Relaxed structures from a DFT study of Mn on W's site beside an adatom of H in free-standing monolayer 2H-WSe2

They can include metastable forms and reference structures, such as a clean host or a free molecule. Learned potentials proposed many of the starting structures, and made any amorphous part.

A slab (HMnSe72W35, charge +1, net moment 3 μB), relaxed in HSE06:
109
Lattice="19.7233 0 0 -9.8616 17.0809 0 0 0 19" pbc="T T F"
Se 3.312 1.907 7.209
Se 6.597 1.901 7.227
Se 9.868 1.9 7.249
Se -0.009 1.957 7.225
Se -1.659 4.775 7.222
Se 1.651 4.786 7.208
Se 4.942 4.76 7.23
Se 8.224 4.753 7.244
Se -0.001 7.599 7.246
Se 3.292 7.605 7.241
Se 6.579 7.601 7.249
Se -4.928 10.429 7.25
Se -1.638 10.434 7.247
Se -6.547 13.255 7.234
Se -3.266 13.269 7.239
Se -8.087 16.069 7.16
Se -4.856 16.109 7.203
Se -1.618 16.125 7.239
Se 13.137 1.894 7.277
Se 16.406 1.874 7.309
Se 11.502 4.747 7.258
Se 14.779 4.743 7.265
Se -3.295 7.592 7.252
Se 9.859 7.598 7.256
Se 13.142 7.594 7.254
Se 1.647 10.442 7.253
Se 4.93 10.442 7.266
Se 8.212 10.447 7.276
Se 11.496 10.441 7.26
Se 0.012 13.279 7.253
Se 3.294 13.288 7.288
Se 6.561 13.29 7.302
Se 9.824 13.302 7.297
Se 1.644 16.129 7.267
Se 4.913 16.124 7.296
Se 8.273 16.191 7.559
Mn 0.402 0.111 8.76
W 6.599 -0.001 8.892
W 9.858 0.004 8.916
W 1.666 2.902 8.861
W 4.946 2.851 8.88
W 8.22 2.851 8.903
W 11.493 2.851 8.926
W 14.767 2.858 8.945
W 18.029 2.924 8.909
W -3.288 5.696 8.918
W -0.001 5.689 8.898
W 3.289 5.7 8.894
W 6.577 5.698 8.904
W 9.858 5.698 8.915
W 13.141 5.703 8.922
W -1.647 8.54 8.911
W 1.647 8.541 8.909
W 4.931 8.536 8.916
W 8.215 8.539 8.923
W 11.504 8.543 8.92
W 14.788 8.539 8.916
W -6.567 11.378 8.915
W -3.281 11.379 8.909
W 0 11.382 8.916
W 3.281 11.376 8.932
W 6.56 11.376 8.946
W 9.864 11.386 8.938
W -8.176 14.195 8.903
W -4.907 14.229 8.893
W -1.635 14.229 8.908
W 1.633 14.232 8.932
W -6.488 17.058 8.854
W 16.293 0.005 9.033
W 4.92 14.235 8.974
W 8.165 14.158 9.018
W 3.261 17.077 8.95
Se -0.005 1.853 10.456
Se 3.294 1.892 10.515
Se -8.163 16.133 10.507
Se 6.574 1.9 10.555
Se 9.845 1.903 10.58
Se 13.116 1.91 10.604
Se 16.418 1.953 10.617
Se 1.649 4.748 10.561
Se 4.931 4.739 10.554
Se 8.212 4.746 10.57
Se -1.635 4.775 10.593
Se 11.494 4.754 10.583
Se 14.78 4.769 10.59
Se -3.288 7.596 10.577
Se 0.002 7.587 10.564
Se 3.285 7.582 10.571
Se 6.571 7.582 10.579
Se 9.86 7.59 10.582
Se 13.145 7.598 10.584
Se -4.923 10.435 10.578
Se -1.644 10.432 10.577
Se 1.633 10.425 10.584
Se 4.914 10.412 10.595
Se 8.22 10.423 10.597
Se 11.516 10.432 10.588
Se -6.537 13.277 10.573
Se -3.278 13.28 10.567
Se -0.012 13.275 10.584
Se 3.256 13.265 10.605
Se 9.899 13.277 10.608
Se -4.894 16.127 10.558
Se -1.644 16.129 10.571
Se 1.606 16.129 10.597
Se 6.521 13.221 10.654
Se 4.823 16.116 10.672
Se 8.112 16.092 10.729
H 7.276 15.582 11.84

A slab (HMnSe72W35, charge +1, net moment 3 μB), relaxed in HSE06:
109
Lattice="19.7233 0 0 -9.8616 17.0809 0 0 0 19" pbc="T T F"
Se -8.107 16.051 7.631
Se 6.562 1.903 7.721
Se 9.856 1.901 7.712
Se 13.15 1.909 7.727
Se 4.917 4.739 7.736
Se 8.209 4.739 7.713
Se 11.503 4.741 7.715
Se 14.793 4.75 7.738
Se -3.283 7.589 7.723
Se 3.281 7.587 7.722
Se 6.567 7.578 7.703
Se 9.858 7.577 7.697
Se 13.15 7.58 7.704
Se -4.912 10.418 7.693
Se -1.633 10.43 7.708
Se 1.641 10.432 7.708
Se 4.921 10.425 7.694
Se 8.21 10.417 7.683
Se 11.514 10.413 7.68
Se -6.52 13.232 7.661
Se -3.265 13.275 7.696
Se 0.005 13.283 7.702
Se 3.28 13.282 7.702
Se 6.543 13.256 7.663
Se 9.866 13.255 7.665
Se -4.897 16.125 7.696
Se -1.636 16.134 7.707
Se 1.64 16.138 7.71
Se 4.901 16.131 7.682
Se 8.168 16.112 7.695
Se 3.241 1.922 7.77
Se 16.454 1.934 7.782
Se 1.627 4.747 7.773
Se -1.64 4.758 7.766
Se 0.001 7.579 7.751
Se -0.024 1.824 8.036
Mn 9.965 16.687 9.236
W -6.562 11.363 9.346
W 6.569 11.378 9.347
W 9.866 11.367 9.333
W -8.159 14.165 9.315
W 8.183 14.178 9.319
W 9.86 0.003 9.374
W 16.343 0.002 9.375
W 4.928 2.841 9.403
W 8.214 2.844 9.378
W 11.494 2.846 9.38
W 14.776 2.86 9.41
W -3.298 5.718 9.41
W -0.006 5.704 9.444
W 3.29 5.712 9.406
W 6.573 5.693 9.38
W 9.856 5.69 9.37
W 13.14 5.698 9.383
W 4.935 8.541 9.369
W 8.215 8.531 9.356
W 11.502 8.532 9.357
W 14.787 8.54 9.37
W -1.648 8.552 9.39
W 1.65 8.552 9.389
W -3.28 11.381 9.362
W 0.004 11.39 9.371
W 3.288 11.383 9.363
W -4.916 14.215 9.352
W -1.634 14.232 9.365
W 1.642 14.236 9.366
W 4.935 14.235 9.355
W -6.522 17.061 9.371
W -3.277 17.078 9.375
W 3.285 17.078 9.377
W 1.678 2.93 9.501
W -1.714 2.97 9.516
Se 8.232 16.134 10.931
Se 6.585 1.889 11.048
Se 9.854 1.895 11.042
Se 8.218 4.745 11.039
Se 11.491 4.747 11.04
Se 6.581 7.597 11.033
Se 9.857 7.593 11.024
Se 13.136 7.601 11.034
Se -4.929 10.438 11.025
Se 4.937 10.442 11.024
Se 8.222 10.435 11.007
Se 11.503 10.432 11.009
Se -1.642 10.455 11.039
Se 1.65 10.456 11.039
Se -6.552 13.249 11.015
Se -3.278 13.277 11.023
Se 0.005 13.287 11.032
Se 3.292 13.283 11.019
Se 6.573 13.271 11.017
Se 9.869 13.271 10.974
Se -8.18 16.069 10.978
Se -4.902 16.099 11.035
Se -1.636 16.124 11.035
Se 1.638 16.128 11.035
Se 3.309 1.868 11.08
Se 13.122 1.893 11.051
Se 16.384 1.881 11.089
Se 1.683 4.842 11.128
Se 4.945 4.75 11.057
Se 14.764 4.766 11.065
Se -1.694 4.867 11.146
Se -3.306 7.629 11.054
Se 0.002 7.636 11.065
Se 3.304 7.623 11.052
Se 4.904 16.104 11.055
H -0.047 0.807 11.215
Se -0.019 2.28 11.369

A slab (HMnSe72W35, charge +1, net moment 5 μB), relaxed in HSE06:
109
Lattice="19.7233 0 0 -9.8616 17.0809 0 0 0 19" pbc="T T F"
Se 3.313 1.913 7.179
Se 6.599 1.9 7.209
Se 9.871 1.898 7.235
Se -0.012 2.034 7.158
Se 8.227 4.749 7.227
Se 11.505 4.742 7.243
Se 14.782 4.741 7.249
Se -1.664 4.801 7.197
Se 1.659 4.815 7.181
Se 4.945 4.764 7.209
Se -3.296 7.6 7.235
Se -0.001 7.615 7.226
Se 3.295 7.616 7.223
Se 6.579 7.599 7.235
Se 9.86 7.592 7.243
Se 13.145 7.588 7.238
Se -4.927 10.426 7.235
Se -1.638 10.441 7.23
Se 11.497 10.43 7.249
Se 1.649 10.45 7.239
Se -6.535 13.239 7.197
Se -3.267 13.272 7.226
Se 0.013 13.283 7.24
Se -8.107 16.053 7.158
Se -4.862 16.11 7.181
Se -1.618 16.126 7.223
Se 13.142 1.889 7.264
Se 16.413 1.868 7.293
Se 4.93 10.443 7.255
Se 8.207 10.436 7.264
Se 3.298 13.291 7.281
Se 6.559 13.283 7.288
Se 9.824 13.28 7.293
Se 1.648 16.129 7.256
Se 4.922 16.12 7.289
Se 8.3 16.179 7.581
Mn 0.429 0.248 8.706
W 1.67 2.927 8.826
W -6.492 17.064 8.826
W 9.858 0.003 8.903
W 8.222 2.849 8.887
W 11.496 2.847 8.912
W -1.693 2.949 8.878
W 4.943 2.853 8.856
W 14.773 2.856 8.929
W -3.289 5.706 8.9
W 0.001 5.705 8.874
W 3.294 5.713 8.874
W 6.579 5.695 8.887
W 9.86 5.692 8.901
W 13.144 5.699 8.907
W -1.647 8.549 8.894
W 1.648 8.548 8.893
W 4.932 8.535 8.902
W 8.214 8.532 8.911
W 11.508 8.533 8.907
W 14.788 8.537 8.902
W -6.564 11.379 8.9
W -3.281 11.38 8.894
W -0.001 11.386 8.902
W 3.281 11.378 8.922
W 6.559 11.371 8.939
W 9.86 11.365 8.928
W -8.154 14.14 8.878
W -4.92 14.228 8.874
W -1.634 14.233 8.893
W 1.633 14.233 8.922
W -3.267 17.077 8.874
W 3.266 17.075 8.94
W 8.15 14.118 9.022
W 4.927 14.231 8.969
W 6.44 17.079 9.023
Se -0.001 1.901 10.437
Se -8.216 16.129 10.437
Se 3.286 1.897 10.487
Se 6.569 1.9 10.534
Se 4.93 4.739 10.534
Se 1.653 4.763 10.536
Se 0.002 7.595 10.547
Se -3.283 13.285 10.547
Se -4.91 16.13 10.536
Se 9.846 1.902 10.565
Se 13.123 1.91 10.59
Se 16.432 1.956 10.595
Se 8.213 4.741 10.555
Se 11.498 4.749 10.569
Se -1.633 4.791 10.571
Se 14.785 4.767 10.574
Se -3.287 7.601 10.563
Se 3.285 7.587 10.556
Se 6.57 7.576 10.565
Se 9.862 7.582 10.569
Se 13.149 7.591 10.571
Se -4.922 10.433 10.563
Se -1.645 10.437 10.563
Se 1.631 10.429 10.571
Se 4.911 10.407 10.585
Se 8.216 10.409 10.59
Se 11.521 10.42 10.574
Se -6.529 13.27 10.571
Se -0.014 13.278 10.572
Se 3.255 13.266 10.595
Se 9.91 13.252 10.595
Se -1.648 16.131 10.556
Se 1.607 16.13 10.585
Se 6.511 13.205 10.663
Se 4.83 16.117 10.663
Se 8.124 16.077 10.706
H 7.301 15.602 11.842

A slab (HMnSe72W35, charge +1, net moment 1 μB), relaxed in HSE06:
109
Lattice="19.7233 0 0 -9.8616 17.0809 0 0 0 19" pbc="T T F"
Se 3.309 1.91 7.205
Se 6.595 1.901 7.217
Se 9.872 1.899 7.236
Se 0.011 1.967 7.198
Se 8.228 4.75 7.231
Se 11.509 4.743 7.243
Se 14.789 4.737 7.25
Se -1.651 4.761 7.226
Se 1.655 4.793 7.198
Se 4.944 4.759 7.217
Se -3.292 7.591 7.239
Se -0.001 7.603 7.231
Se 3.294 7.607 7.229
Se 6.581 7.599 7.235
Se 9.863 7.594 7.243
Se 13.147 7.59 7.242
Se -4.932 10.432 7.239
Se -1.642 10.438 7.235
Se 1.647 10.445 7.239
Se 11.498 10.438 7.25
Se -6.563 13.268 7.227
Se -3.276 13.276 7.231
Se 0.008 13.283 7.239
Se -8.151 16.104 7.197
Se -4.882 16.116 7.198
Se -1.626 16.128 7.229
Se 13.15 1.893 7.261
Se 16.425 1.863 7.288
Se 4.931 10.441 7.25
Se 8.215 10.441 7.261
Se 3.294 13.288 7.269
Se 6.563 13.283 7.282
Se 9.827 13.292 7.287
Se 1.647 16.13 7.251
Se 4.924 16.121 7.282
Se 8.259 16.156 7.484
Mn 0.264 0.149 8.776
W 6.588 0 8.882
W 9.86 0.003 8.902
W 8.224 2.849 8.891
W 11.502 2.848 8.91
W -1.66 2.886 8.902
W 1.667 2.909 8.855
W 4.947 2.855 8.871
W 14.786 2.851 8.928
W -3.287 5.695 8.905
W 0.007 5.7 8.887
W 3.294 5.703 8.882
W 6.58 5.697 8.891
W 9.864 5.694 8.901
W 13.149 5.695 8.908
W -1.645 8.542 8.897
W 1.646 8.543 8.895
W 4.934 8.536 8.902
W 8.218 8.535 8.91
W 11.507 8.538 8.908
W 14.791 8.538 8.903
W -6.572 11.384 8.905
W -3.285 11.383 8.897
W -0.001 11.386 8.902
W 3.283 11.379 8.916
W 6.563 11.373 8.93
W 9.863 11.379 8.928
W -8.192 14.199 8.902
W -4.921 14.235 8.886
W -1.639 14.233 8.895
W 1.635 14.233 8.916
W -6.508 17.069 8.856
W 3.271 17.077 8.93
W 4.924 14.229 8.954
W 8.167 14.154 9
W 6.48 17.075 9.001
Se 0.022 1.892 10.489
Se 3.295 1.902 10.512
Se 6.576 1.901 10.544
Se 4.935 4.743 10.544
Se -8.209 16.152 10.489
Se 9.853 1.901 10.565
Se 13.132 1.907 10.585
Se 16.437 1.933 10.6
Se 8.217 4.743 10.557
Se 11.502 4.748 10.569
Se -1.631 4.768 10.568
Se 1.655 4.761 10.552
Se 14.79 4.759 10.577
Se -3.285 7.595 10.565
Se 0.002 7.593 10.554
Se 3.287 7.587 10.557
Se 6.573 7.581 10.565
Se 9.864 7.585 10.569
Se 13.151 7.592 10.57
Se -4.925 10.436 10.565
Se -1.645 10.436 10.563
Se 1.634 10.429 10.569
Se 4.915 10.413 10.58
Se 8.219 10.418 10.585
Se 11.518 10.427 10.577
Se 6.522 13.219 10.637
Se -6.547 13.282 10.568
Se -3.284 13.284 10.555
Se -0.012 13.28 10.569
Se 3.259 13.268 10.589
Se 9.893 13.267 10.6
Se -4.91 16.131 10.552
Se -1.647 16.132 10.557
Se 1.615 16.13 10.58
Se 4.849 16.118 10.638
Se 8.122 16.075 10.727
H 7.239 15.564 11.803

A slab (HMnSe72W35, net moment 2 μB), relaxed in HSE06:
109
Lattice="19.7233 0 0 -9.8616 17.0809 0 0 0 19" pbc="T T F"
Se 3.294 1.9 7.239
Se 6.587 1.896 7.246
Se 0.015 2.03 7.195
Se 1.658 4.821 7.218
Se 4.939 4.757 7.243
Se -8.194 16.1 7.249
Se -4.897 16.112 7.226
Se 9.872 1.894 7.264
Se 13.157 1.889 7.287
Se 16.439 1.858 7.307
Se 8.226 4.743 7.26
Se 11.512 4.738 7.272
Se 14.794 4.734 7.276
Se -1.652 4.783 7.251
Se -3.294 7.601 7.267
Se -0.003 7.62 7.254
Se 3.294 7.617 7.254
Se 6.579 7.593 7.264
Se 9.864 7.586 7.271
Se 13.15 7.585 7.273
Se -4.937 10.437 7.269
Se -1.646 10.447 7.264
Se 4.932 10.443 7.274
Se 8.212 10.427 7.291
Se 11.502 10.426 7.286
Se 1.646 10.452 7.266
Se 9.829 13.247 7.301
Se -6.585 13.274 7.267
Se -3.287 13.279 7.264
Se 0.006 13.287 7.267
Se 3.299 13.289 7.295
Se 6.583 13.284 7.313
Se -1.632 16.128 7.26
Se 1.651 16.128 7.279
Se 4.936 16.119 7.306
Se 8.303 16.156 7.523
Mn 0.273 0.242 8.797
W 9.861 0 8.929
W 8.222 2.842 8.918
W 11.506 2.842 8.936
W 14.797 2.845 8.949
W -1.655 2.904 8.919
W 1.654 2.942 8.874
W 4.938 2.854 8.896
W -3.289 5.706 8.93
W 0.009 5.721 8.909
W 3.296 5.715 8.907
W 6.575 5.69 8.917
W 9.865 5.687 8.929
W 13.154 5.688 8.935
W -4.932 8.542 8.933
W 4.932 8.541 8.927
W 8.218 8.522 8.938
W 11.508 8.524 8.938
W -1.646 8.551 8.925
W 1.644 8.552 8.921
W -6.568 11.383 8.938
W -3.291 11.384 8.928
W -0.002 11.392 8.929
W 3.285 11.38 8.941
W -4.93 14.24 8.919
W -1.642 14.232 8.925
W 1.638 14.231 8.942
W 11.474 14.155 8.941
W -6.521 17.049 8.886
W -3.286 17.077 8.911
W 6.557 11.368 8.955
W 9.86 11.36 8.96
W 8.219 14.118 9.031
W 4.929 14.229 8.976
W 3.28 17.074 8.955
W 6.51 17.063 9.01
Se 0.026 1.942 10.518
Se 3.277 1.898 10.526
Se -8.256 16.163 10.497
Se 6.567 1.899 10.569
Se 9.854 1.897 10.591
Se 13.143 1.902 10.608
Se 16.455 1.921 10.612
Se 4.929 4.74 10.57
Se 8.215 4.737 10.582
Se 11.505 4.741 10.594
Se -1.63 4.782 10.588
Se 1.655 4.784 10.578
Se 14.797 4.752 10.6
Se -3.285 7.601 10.592
Se 0.002 7.606 10.582
Se 3.287 7.596 10.582
Se 6.569 7.575 10.59
Se 9.863 7.575 10.598
Se 13.154 7.584 10.598
Se -4.927 10.438 10.598
Se -1.646 10.443 10.59
Se 1.635 10.437 10.594
Se 4.915 10.415 10.607
Se 8.209 10.403 10.611
Se 11.521 10.412 10.605
Se -6.566 13.288 10.598
Se -3.291 13.287 10.583
Se -0.011 13.284 10.596
Se 3.267 13.27 10.612
Se -4.923 16.131 10.585
Se -1.651 16.133 10.582
Se 1.622 16.129 10.603
Se 6.536 13.218 10.655
Se 9.894 13.218 10.656
Se 4.872 16.119 10.653
Se 8.168 16.059 10.728
H 7.273 15.568 11.805

A slab (HMnSe72W35, net moment 2 μB), relaxed in HSE06:
109
Lattice="19.7233 0 0 -9.8616 17.0809 0 0 0 19" pbc="T T F"
Se 3.295 1.9 7.685
Se 6.588 1.897 7.687
Se 9.875 1.895 7.704
Se 13.163 1.888 7.733
Se 0.017 2.016 7.66
Se 8.229 4.744 7.699
Se 11.515 4.737 7.713
Se 14.798 4.73 7.72
Se -1.652 4.777 7.696
Se 1.658 4.817 7.661
Se 4.941 4.757 7.683
Se -3.293 7.6 7.707
Se -0.003 7.618 7.695
Se 3.295 7.617 7.693
Se 6.581 7.595 7.703
Se 9.866 7.587 7.712
Se 13.151 7.585 7.714
Se -4.937 10.438 7.711
Se -1.646 10.447 7.704
Se 4.933 10.446 7.715
Se 8.215 10.431 7.736
Se 11.501 10.43 7.73
Se 1.646 10.453 7.706
Se -6.59 13.277 7.714
Se -3.289 13.281 7.706
Se 0.006 13.288 7.708
Se 3.304 13.292 7.744
Se -8.202 16.105 7.711
Se -4.901 16.114 7.672
Se -1.632 16.128 7.7
Se 1.654 16.128 7.721
Se 16.445 1.849 7.763
Se 6.586 13.291 7.768
Se 9.824 13.256 7.76
Se 4.942 16.118 7.763
Se 8.3 16.155 7.991
Mn 0.26 0.231 9.27
W 1.661 2.944 9.323
W 4.941 2.856 9.339
W 3.298 5.716 9.347
W -6.519 17.055 9.336
W 9.862 0.001 9.369
W 8.224 2.843 9.357
W 11.508 2.842 9.378
W 14.802 2.844 9.398
W -1.653 2.906 9.373
W -3.288 5.706 9.373
W 0.01 5.721 9.352
W 6.578 5.692 9.356
W 9.867 5.688 9.369
W 13.156 5.688 9.376
W -4.931 8.542 9.373
W 4.933 8.541 9.366
W 8.219 8.523 9.378
W 11.509 8.525 9.379
W -1.645 8.551 9.364
W 1.645 8.553 9.36
W -6.567 11.383 9.383
W -3.29 11.385 9.369
W -0.002 11.392 9.369
W 3.285 11.379 9.384
W 6.556 11.368 9.401
W 9.862 11.361 9.409
W -4.931 14.241 9.364
W -1.642 14.233 9.365
W 1.636 14.232 9.385
W 4.931 14.228 9.432
W 11.478 14.156 9.397
W -3.284 17.078 9.352
W 3.278 17.074 9.401
W 8.215 14.118 9.498
W 6.51 17.062 9.477
Se 3.284 1.904 10.975
Se 6.571 1.901 11.01
Se 9.855 1.898 11.031
Se 0.03 1.97 10.979
Se 4.933 4.744 11.009
Se 8.216 4.738 11.021
Se 11.506 4.742 11.035
Se -1.631 4.79 11.034
Se 1.66 4.79 11.021
Se 14.798 4.754 11.044
Se -3.284 7.603 11.033
Se 0.003 7.608 11.022
Se 3.288 7.597 11.021
Se 6.57 7.575 11.029
Se 9.864 7.575 11.038
Se 13.156 7.584 11.038
Se -4.925 10.437 11.039
Se -1.645 10.443 11.03
Se 1.633 10.435 11.035
Se 4.913 10.411 11.049
Se 11.523 10.41 11.049
Se -6.56 13.283 11.047
Se -3.289 13.287 11.024
Se -0.013 13.283 11.037
Se -8.228 16.15 10.965
Se -4.917 16.132 11.03
Se -1.65 16.133 11.023
Se 1.618 16.129 11.047
Se 13.142 1.904 11.053
Se 16.456 1.921 11.069
Se 8.21 10.401 11.055
Se 6.523 13.198 11.118
Se 9.894 13.214 11.111
Se 3.262 13.267 11.058
Se 4.852 16.118 11.113
H 9.208 16.705 11.243
Se 7.946 15.928 11.34

A slab (HMnSe72W35, net moment 4 μB), relaxed in HSE06:
109
Lattice="19.7233 0 0 -9.8616 17.0809 0 0 0 19" pbc="T T F"
Se 3.301 1.899 7.214
Se 6.592 1.897 7.23
Se -0.008 2.019 7.197
Se 8.224 4.747 7.248
Se -1.66 4.805 7.212
Se 1.655 4.813 7.201
Se 4.939 4.758 7.23
Se 0 7.617 7.244
Se 3.295 7.615 7.242
Se -6.564 13.258 7.248
Se -3.273 13.272 7.249
Se -8.125 16.06 7.185
Se -4.869 16.106 7.205
Se -1.622 16.124 7.246
Se 9.869 1.896 7.252
Se 13.145 1.889 7.277
Se 16.421 1.868 7.303
Se 11.506 4.742 7.261
Se 14.786 4.742 7.265
Se -3.296 7.605 7.254
Se 6.578 7.597 7.253
Se 9.861 7.591 7.26
Se 13.147 7.59 7.26
Se -4.93 10.433 7.255
Se -1.64 10.444 7.252
Se 4.932 10.445 7.265
Se 8.211 10.434 7.282
Se 11.502 10.43 7.272
Se 1.649 10.451 7.256
Se 0.012 13.284 7.257
Se 3.301 13.289 7.29
Se 6.584 13.295 7.309
Se 9.829 13.257 7.287
Se 1.649 16.128 7.271
Se 4.92 16.119 7.291
Se 8.3 16.189 7.551
Mn 0.41 0.192 8.75
W 9.86 0.002 8.919
W 4.939 2.849 8.878
W 8.22 2.845 8.905
W 11.498 2.845 8.926
W 1.659 2.933 8.852
W 14.777 2.854 8.939
W -1.686 2.956 8.892
W -3.286 5.708 8.916
W 0.001 5.71 8.893
W 3.291 5.711 8.893
W 6.574 5.693 8.905
W 9.86 5.692 8.918
W 13.148 5.696 8.923
W -4.933 8.543 8.921
W -1.645 8.55 8.913
W 1.648 8.55 8.91
W 4.931 8.54 8.917
W 8.217 8.527 8.927
W 11.506 8.529 8.926
W -6.56 11.377 8.924
W -3.284 11.38 8.916
W 0.001 11.388 8.919
W 3.286 11.378 8.933
W 6.555 11.373 8.947
W 9.864 11.369 8.946
W 11.497 14.149 8.916
W -4.915 14.235 8.901
W -1.636 14.229 8.913
W 1.637 14.23 8.934
W -6.499 17.042 8.858
W -3.272 17.076 8.895
W 3.272 17.075 8.949
W 8.222 14.123 9.023
W 4.927 14.237 8.972
W 6.456 17.066 9.013
Se -0.006 1.899 10.455
Se 3.278 1.89 10.505
Se -8.209 16.142 10.487
Se 6.567 1.899 10.554
Se 9.849 1.9 10.581
Se 13.13 1.907 10.601
Se 16.441 1.94 10.595
Se 4.927 4.736 10.553
Se 8.211 4.74 10.57
Se 11.5 4.747 10.583
Se -1.633 4.792 10.588
Se 1.649 4.767 10.559
Se 14.79 4.762 10.587
Se -3.286 7.602 10.579
Se 0.004 7.598 10.565
Se 3.286 7.59 10.571
Se 6.569 7.577 10.579
Se 9.861 7.581 10.587
Se 13.151 7.59 10.587
Se -4.922 10.436 10.587
Se -1.642 10.439 10.58
Se 1.636 10.432 10.585
Se 4.916 10.415 10.598
Se 8.212 10.411 10.599
Se 11.522 10.417 10.591
Se 6.539 13.224 10.647
Se 9.904 13.229 10.64
Se -6.551 13.281 10.58
Se -3.283 13.283 10.57
Se -0.009 13.28 10.587
Se 3.267 13.268 10.604
Se -4.907 16.128 10.566
Se -1.647 16.13 10.572
Se 1.615 16.129 10.596
Se 4.846 16.116 10.666
Se 8.159 16.08 10.697
H 7.317 15.588 11.815

A slab (HMnSe72W35, net moment 4 μB), relaxed in HSE06:
109
Lattice="19.7233 0 0 -9.8616 17.0809 0 0 0 19" pbc="T T F"
Se 3.302 1.899 7.673
Se 6.594 1.897 7.686
Se 9.873 1.896 7.708
Se 13.152 1.888 7.739
Se -0.006 2.005 7.677
Se 8.228 4.748 7.701
Se 11.511 4.742 7.719
Se 14.79 4.735 7.728
Se -1.658 4.797 7.675
Se 1.656 4.81 7.658
Se 4.941 4.758 7.685
Se -3.296 7.602 7.712
Se 0 7.615 7.701
Se 3.296 7.616 7.695
Se 6.581 7.599 7.707
Se 9.864 7.593 7.717
Se 13.148 7.589 7.718
Se -4.932 10.435 7.713
Se -1.641 10.443 7.707
Se 4.935 10.449 7.722
Se 8.214 10.44 7.744
Se 11.501 10.434 7.733
Se 1.649 10.452 7.711
Se -6.572 13.263 7.713
Se -3.277 13.274 7.706
Se 0.012 13.284 7.713
Se -8.137 16.068 7.663
Se -4.875 16.108 7.667
Se -1.623 16.124 7.701
Se 1.651 16.127 7.729
Se 16.428 1.856 7.78
Se 3.306 13.292 7.755
Se 6.589 13.303 7.782
Se 9.822 13.268 7.765
Se 4.929 16.117 7.765
Se 8.3 16.188 8.034
Mn 0.395 0.183 9.237
W 1.669 2.935 9.314
W 4.942 2.851 9.335
W 3.293 5.713 9.347
W -6.499 17.049 9.324
W 9.859 0.001 9.374
W 8.223 2.847 9.36
W 11.501 2.845 9.384
W 14.782 2.849 9.407
W -1.684 2.957 9.364
W -3.284 5.707 9.376
W 0.002 5.709 9.352
W 6.577 5.694 9.358
W 9.863 5.692 9.373
W 13.15 5.696 9.382
W -4.932 8.543 9.378
W -1.645 8.55 9.368
W 1.649 8.55 9.364
W 4.933 8.541 9.371
W 8.218 8.528 9.384
W 11.508 8.53 9.384
W -6.561 11.379 9.385
W -3.284 11.381 9.372
W 0 11.388 9.374
W 3.285 11.376 9.391
W 6.555 11.374 9.409
W 9.865 11.37 9.413
W -4.917 14.235 9.362
W -1.636 14.23 9.368
W 1.635 14.23 9.393
W 4.928 14.235 9.445
W 11.497 14.152 9.391
W -3.271 17.077 9.351
W 3.27 17.075 9.412
W 8.218 14.128 9.51
W 6.457 17.06 9.5
Se 0.004 1.934 10.937
Se 3.287 1.896 10.969
Se 6.571 1.9 11.01
Se 9.849 1.9 11.036
Se 4.93 4.74 11.007
Se 8.213 4.741 11.025
Se 11.501 4.747 11.04
Se 1.655 4.773 11.017
Se 14.792 4.762 11.049
Se -3.285 7.604 11.037
Se 0.005 7.6 11.02
Se 3.288 7.591 11.025
Se 6.57 7.577 11.033
Se 9.862 7.58 11.043
Se 13.153 7.59 11.045
Se -4.92 10.435 11.044
Se -1.642 10.439 11.036
Se 1.634 10.43 11.041
Se -6.547 13.279 11.046
Se -3.282 13.283 11.027
Se -0.012 13.278 11.043
Se -8.189 16.134 10.969
Se -4.903 16.13 11.025
Se -1.647 16.13 11.027
Se 13.128 1.907 11.063
Se 16.446 1.938 11.071
Se -1.631 4.799 11.053
Se 4.914 10.41 11.056
Se 8.212 10.408 11.06
Se 11.524 10.415 11.054
Se 6.526 13.204 11.127
Se 9.904 13.225 11.113
Se 3.259 13.263 11.066
Se 1.609 16.128 11.054
Se 4.822 16.114 11.142
H 9.167 16.767 11.184
Se 7.938 15.948 11.342
